Relaxed structures: P63/mmc Hf(10-11) on I4/mmm NbGa3(101)

3 cells of Hf(10-11) on 3 of NbGa3(101), with [01-1-1] along [1-3-1]; the film is strained by −0.8% and −1.1% in the plane and +0.8% along its normal. The learned potential PET-MAD placed the film on the substrate, for up to three pairs of terminations. DFT then relaxed up to 6 Å on each side of the interface, with the rest of the substrate held and the rest of the film rigid, and the same atoms of each slab alone.

The interface (Ga36Hf30Nb12), relaxed in r2SCAN+rVV10:
78
Lattice="5.6684 4.738 0 -5.6684 4.738 0 0 0 38.4" pbc="T T F"
Ga -1.885 3.712 6.909
Ga 1.894 3.712 6.909
Ga 0.005 8.45 6.909
Ga 0.001 2.054 7.558
Ga -1.888 6.792 7.558
Ga 1.891 6.792 7.558
Nb -3.777 4.943 8.519
Nb 0.002 4.943 8.519
Nb 3.781 4.943 8.519
Ga -1.888 2.938 9.449
Ga 1.891 2.938 9.449
Ga 0.001 7.676 9.449
Ga 0.002 0.954 10.24
Ga -1.888 5.692 10.24
Ga 1.891 5.692 10.24
Ga -3.779 3.715 11.133
Ga 0 3.715 11.133
Ga 3.779 3.715 11.133
Nb -1.889 1.724 12.003
Nb 1.889 1.724 12.003
Nb 0 6.462 12.003
Ga -1.89 4.47 12.87
Ga 1.889 4.47 12.87
Ga 0 9.208 12.87
Ga 0 2.478 13.736
Ga -1.889 7.216 13.736
Ga 1.89 7.215 13.736
Ga -3.763 5.221 14.591
Ga -0.016 5.221 14.599
Ga 3.779 5.214 14.639
Nb -1.886 3.196 15.397
Nb 1.908 3.227 15.48
Nb -0.017 7.964 15.479
Ga 0.095 1.226 16.37
Ga -1.89 6.012 16.356
Ga 1.792 5.969 16.385
Ga -3.707 3.926 17.1
Ga -0.074 3.922 17.114
Ga 3.783 4.064 17.357
Ga -1.869 1.916 17.965
Ga 2.047 2.071 18.185
Ga -0.208 6.799 18.238
Nb -1.893 4.621 18.911
Nb -5.192 4.738 19.007
Nb 1.442 4.696 19.005
Ga 1.976 7.275 19.542
Ga -0.195 2.541 19.681
Ga 3.84 4.022 19.95
Hf 2.199 2.24 21.131
Hf -0.227 6.98 21.251
Hf -3.299 4.008 21.695
Hf 2.331 5.54 21.691
Hf -0.274 0.768 21.902
Hf -0.263 3.99 21.913
Hf 3.652 3.908 23.919
Hf -1.965 2.372 23.977
Hf -2.031 5.531 23.971
Hf 1.095 2.364 24.211
Hf 1.011 5.566 24.346
Hf 1.011 8.629 24.347
Hf -0.715 0.779 26.36
Hf -0.714 3.938 26.36
Hf -0.715 7.096 26.36
Hf 2.331 3.939 26.749
Hf -3.338 5.519 26.749
Hf 2.331 7.098 26.749
Hf 0.561 2.357 28.794
Hf 0.562 5.516 28.794
Hf 0.561 8.675 28.794
Hf -2.059 3.944 29.254
Hf 3.61 5.524 29.254
Hf -2.059 7.103 29.254
Hf 1.761 3.937 31.174
Hf -3.908 5.516 31.174
Hf 1.761 7.096 31.174
Hf -0.804 2.356 31.524
Hf -0.804 5.515 31.524
Hf -0.804 8.673 31.524

The strained slab of P63/mmc Hf(10-11) alone (Hf30), relaxed in r2SCAN+rVV10:
30
Lattice="5.6684 4.738 0 -5.6684 4.738 0 0 0 23.04" pbc="T T F"
Hf 2.332 2.327 6.548
Hf -3.336 3.906 6.548
Hf 2.332 5.485 6.548
Hf -0.227 0.745 6.94
Hf -0.228 3.904 6.94
Hf -0.227 7.062 6.94
Hf -2.07 2.326 8.873
Hf 3.598 3.906 8.873
Hf -2.07 5.485 8.873
Hf 0.998 2.325 9.285
Hf -4.67 3.904 9.285
Hf 0.998 5.483 9.285
Hf -0.722 0.745 11.327
Hf -0.722 3.904 11.327
Hf -0.722 7.062 11.327
Hf 2.323 3.905 11.716
Hf -3.345 5.485 11.716
Hf 2.323 7.064 11.716
Hf 0.554 2.323 13.761
Hf 0.554 5.482 13.761
Hf 0.554 8.641 13.761
Hf -2.066 3.91 14.221
Hf 3.602 5.49 14.221
Hf -2.066 7.069 14.221
Hf 1.753 3.903 16.141
Hf -3.915 5.482 16.141
Hf 1.753 7.062 16.141
Hf -0.812 2.322 16.491
Hf -0.812 5.481 16.491
Hf -0.812 8.639 16.491

The interface (Ga36Hf30Nb12), relaxed in r2SCAN+rVV10:
78
Lattice="5.6684 4.738 0 -5.6684 4.738 0 0 0 38.4" pbc="T T F"
Ga 0.001 0.602 6.899
Ga -1.889 5.34 6.899
Ga 1.89 5.34 6.899
Nb -3.777 3.519 7.837
Nb 0.001 3.519 7.837
Nb 3.78 3.519 7.837
Ga -1.887 1.581 8.397
Ga 1.892 1.581 8.397
Ga 0.003 6.319 8.397
Ga -1.887 4.323 9.492
Ga 1.892 4.323 9.492
Ga 0.003 9.061 9.492
Ga 0 2.233 10.319
Ga -1.889 6.971 10.319
Ga 1.889 6.971 10.319
Nb -3.779 4.956 11.259
Nb 0 4.956 11.259
Nb 3.779 4.956 11.259
Ga -1.89 2.963 12.083
Ga 1.889 2.963 12.083
Ga 0 7.701 12.083
Ga 0 0.971 12.949
Ga -1.889 5.708 12.949
Ga 1.89 5.708 12.949
Ga -3.779 3.716 13.816
Ga 0 3.716 13.816
Ga 3.779 3.716 13.816
Nb -1.886 1.728 14.679
Nb 1.9 1.724 14.681
Nb 0.007 6.465 14.684
Ga 1.915 4.434 15.526
Ga -1.915 4.452 15.573
Ga 0.028 9.181 15.569
Ga 0.007 2.4 16.44
Ga -1.873 7.039 16.525
Ga 1.911 7.139 16.459
Ga 0.03 5.139 17.211
Ga 3.791 5.188 17.202
Ga -3.782 5.197 17.377
Nb -1.863 3.229 18.14
Nb 1.907 3.239 18.075
Nb 0.044 7.934 18.113
Ga -0.152 1.458 19.104
Ga 1.7 5.721 19.244
Ga -0.974 5.538 19.456
Ga 3.908 4.316 19.627
Ga -3.432 6.135 19.919
Ga -3.727 3.414 19.966
Hf 0.454 3.398 21.059
Hf -5.357 4.865 21.589
Hf 3.423 6.328 21.626
Hf 0.379 6.48 21.658
Hf 3.374 3.08 21.9
Hf -2.171 4.681 21.873
Hf 1.675 1.541 23.947
Hf 1.667 4.767 23.857
Hf 1.748 7.861 23.961
Hf -0.894 3.057 24.09
Hf 4.711 4.677 24.312
Hf -0.954 6.274 24.34
Hf 2.992 3.112 26.334
Hf -2.676 4.691 26.334
Hf 2.992 6.27 26.334
Hf 0.369 1.534 26.723
Hf 0.369 4.693 26.723
Hf 0.369 7.851 26.723
Hf -1.4 3.111 28.768
Hf 4.268 4.69 28.768
Hf -1.4 6.269 28.768
Hf 1.648 3.119 29.229
Hf -4.021 4.698 29.229
Hf 1.648 6.277 29.229
Hf -0.201 1.532 31.148
Hf -0.201 4.69 31.148
Hf -0.201 7.849 31.148
Hf -2.766 3.109 31.499
Hf 2.903 4.689 31.499
Hf -2.766 6.268 31.499
